Relaxed structures: P4/nmm LaSF(001) on Cmcm Ta3N5(001)

5 cells of LaSF(001) on 4 of Ta3N5(001), with [100] along [100]; the film is strained by +1.4% and −4.1% in the plane and +1.5% along its normal. The learned potential PET-MAD placed the film on the substrate, for up to three pairs of terminations. DFT then relaxed up to 6 Å on each side of the interface, with the rest of the substrate held and the rest of the film rigid, and the same atoms of each slab alone.

The strained slab of P4/nmm LaSF(001) alone (30 F, 30 La and 30 S atoms), relaxed in r2SCAN+rVV10:
90
Lattice="3.874 0 0 0 20.4808 0 0 0 33.6" pbc="T T F"
S 2.866 2.733 7.214
S 2.866 6.829 7.213
S 2.866 10.925 7.214
S 2.866 15.021 7.214
S 2.866 19.117 7.214
La 0.929 0.684 8.139
La 0.929 4.78 8.139
La 0.929 8.876 8.138
La 0.929 12.972 8.139
La 0.931 17.069 8.139
F 2.867 0.684 9.737
F 2.866 4.78 9.737
F 2.866 8.876 9.737
F 2.866 12.972 9.738
F 2.866 17.069 9.737
F 0.929 2.732 9.781
F 0.929 6.828 9.78
F 0.929 10.925 9.781
F 0.929 15.021 9.781
F 0.929 19.117 9.78
La 2.866 2.733 11.379
La 2.866 6.829 11.379
La 2.866 10.925 11.379
La 2.866 15.021 11.379
La 2.866 19.117 11.379
S 0.929 0.685 12.228
S 0.929 4.781 12.228
S 0.929 8.877 12.228
S 0.929 12.973 12.228
S 0.929 17.07 12.228
S 2.866 2.733 14.337
S 2.866 6.829 14.337
S 2.866 10.925 14.337
S 2.866 15.021 14.337
S 2.866 19.117 14.337
La 0.929 0.684 15.184
La 0.929 4.78 15.184
La 0.929 8.877 15.184
La 0.929 12.973 15.184
La 0.929 17.069 15.184
F 2.866 0.685 16.789
F 0.929 2.733 16.813
F 2.866 4.781 16.789
F 0.929 6.829 16.813
F 2.866 8.877 16.789
F 0.929 10.925 16.813
F 2.866 12.973 16.789
F 0.929 15.021 16.813
F 2.866 17.069 16.789
F 0.929 19.117 16.813
La 2.866 2.732 18.418
La 2.866 6.829 18.418
La 2.866 10.925 18.418
La 2.866 15.021 18.418
La 2.866 19.117 18.418
S 0.929 0.685 19.264
S 0.929 4.781 19.264
S 0.929 8.877 19.264
S 0.929 12.973 19.264
S 0.929 17.07 19.264
S 2.866 2.733 21.374
S 2.866 6.829 21.374
S 2.866 10.925 21.374
S 2.866 15.021 21.374
S 2.866 19.117 21.374
La 0.932 0.683 22.219
La 0.932 4.779 22.219
La 0.932 8.875 22.219
La 0.932 12.971 22.219
La 0.932 17.067 22.219
F 2.871 0.68 23.83
F 2.871 4.776 23.83
F 2.871 8.873 23.83
F 2.871 12.969 23.83
F 2.871 17.065 23.83
F 0.93 2.728 23.87
F 0.93 6.824 23.87
F 0.93 10.921 23.87
F 0.93 15.017 23.87
F 0.93 19.113 23.87
La 2.867 2.726 25.492
La 2.867 6.822 25.492
La 2.867 10.918 25.492
La 2.867 15.015 25.492
La 2.867 19.111 25.492
S 0.929 0.683 26.41
S 0.929 4.779 26.41
S 0.929 8.876 26.41
S 0.929 12.972 26.41
S 0.929 17.068 26.41
